Relaxed structures: In0.125Ga0.875As0.125Sb0.875/In0.1875Al0.5625Ga0.25Sb on GaSb(001)

Each layer is strained to the substrate's lattice, and an alloy is one quasirandom cell.

Bulk In0.1875Al0.5625Ga0.25Sb, strained in its (001) plane (9 Al, 4 Ga, 3 In and 16 Sb atoms), relaxed in r2SCAN+rVV10:
32
Lattice="8.6394 0 0 0 8.6394 0 0 0 12.6453" pbc="T T T"
Al 4.348 4.328 0.776
In 8.614 4.329 0.774
Al 4.338 8.631 0.775
Al 8.608 8.63 0.769
Sb 2.162 8.559 2.27
Sb 6.461 0 2.374
Sb 2.246 4.403 2.365
Sb 6.401 4.318 2.465
In 2.189 2.133 3.951
Ga 6.445 2.134 3.96
Al 2.191 6.509 3.951
Ga 6.449 6.504 3.962
Sb 8.55 2.077 5.524
Sb 8.633 6.563 5.452
Sb 4.404 2.16 5.627
Sb 4.328 6.484 5.558
Ga 4.344 4.333 7.134
In 8.626 4.337 7.126
Al 4.337 8.627 7.134
Al 8.617 8.624 7.128
Sb 2.167 -0.001 8.665
Sb 6.468 8.633 8.702
Sb 2.251 4.32 8.751
Sb 6.398 4.32 8.784
Al 2.191 2.134 10.266
Ga 6.449 2.133 10.272
Al 2.195 6.505 10.267
Al 6.451 6.503 10.276
Sb 8.63 2.082 11.772
Sb 8.632 6.56 11.761
Sb 4.329 2.149 11.87
Sb 4.334 6.489 11.862

A superlattice of the two layers (13 Al, 3 As, 27 Ga, 8 In and 45 Sb atoms), relaxed in r2SCAN:
96
Lattice="8.6394 0 0 0 8.6394 0 0 0 37.2673" pbc="T T T"
Ga 4.339 4.331 0.738
Ga 8.618 4.335 0.719
In 0.084 8.623 0.808
Ga 4.259 8.63 0.871
Sb 2.153 4.307 2.231
As 2.245 0.014 2.33
Sb 6.486 4.338 2.291
Sb 6.419 8.626 2.385
Ga 2.172 2.083 3.747
Ga 2.18 6.557 3.683
Ga 6.488 2.181 3.841
Ga 6.473 6.461 3.859
Sb 4.306 2.157 5.319
Sb 0.057 6.496 5.274
Sb 4.272 6.482 5.291
Sb 0.028 2.146 5.351
Ga 4.278 4.334 6.804
Ga 0.045 4.365 6.841
Ga 4.295 8.625 6.832
Ga 0.025 8.596 6.868
Sb 6.449 4.425 8.298
Sb 6.458 8.529 8.33
Sb 2.192 4.342 8.393
Sb 2.179 8.624 8.419
Ga 2.182 2.18 9.888
In 6.462 2.162 9.908
Ga 2.258 6.466 9.971
Ga 6.349 6.473 9.982
Sb 8.638 6.416 11.381
As 4.285 6.487 11.45
Sb 0.107 2.229 11.471
Sb 4.212 2.151 11.531
Ga 4.284 4.436 12.899
Ga 0.024 4.351 12.99
Ga 4.21 8.526 12.952
In 0.118 8.613 13.083
Sb 6.453 4.333 14.44
Sb 2.181 4.363 14.505
Sb 6.351 8.623 14.496
As 2.305 8.594 14.555
Ga 2.235 2.066 15.919
Ga 6.417 2.164 15.979
Ga 6.446 6.47 15.987
Ga 2.206 6.571 15.999
Sb 0.015 2.057 17.404
Sb 8.629 6.579 17.447
Sb 4.313 2.17 17.575
Sb 4.343 6.466 17.566
Al 8.604 0.003 19.093
Al 4.324 4.328 19.134
In 8.638 4.312 19.052
Al 4.347 8.628 19.091
Sb 2.166 8.555 20.58
Sb 6.462 0.009 20.695
Sb 2.225 4.401 20.706
Sb 6.421 4.311 20.761
In 2.187 2.121 22.272
Ga 6.448 2.141 22.277
Al 2.184 6.516 22.271
Ga 6.454 6.499 22.262
Sb 8.549 2.077 23.844
Sb 8.629 6.566 23.768
Sb 4.405 2.161 23.941
Sb 4.331 6.484 23.862
Ga 4.345 4.336 25.443
In 8.629 4.34 25.442
Al 4.339 8.625 25.441
Al 8.616 8.624 25.44
Sb 2.167 8.637 26.972
Sb 6.469 8.632 27.006
Sb 2.256 4.322 27.064
Sb 6.396 4.321 27.095
Al 2.19 2.131 28.573
Ga 6.449 2.128 28.576
Al 2.193 6.507 28.577
Al 6.452 6.507 28.579
Sb 8.628 2.087 30.076
Sb 8.629 6.555 30.067
Sb 4.331 2.133 30.171
Sb 4.337 6.507 30.162
Al 4.36 4.329 31.682
In 8.595 4.328 31.736
Al 4.338 8.63 31.749
Al 8.609 8.631 31.706
Sb 2.144 8.561 33.228
Sb 2.27 4.404 33.263
Sb 6.481 8.638 33.331
Sb 6.365 4.319 33.415
Ga 6.435 2.131 34.914
In 2.192 2.16 34.872
Al 2.19 6.483 34.87
Ga 6.441 6.507 34.921
Sb 8.559 2.226 36.446
Sb 0.008 6.413 36.376
Sb 4.303 6.524 36.504
Sb 4.384 2.118 36.572
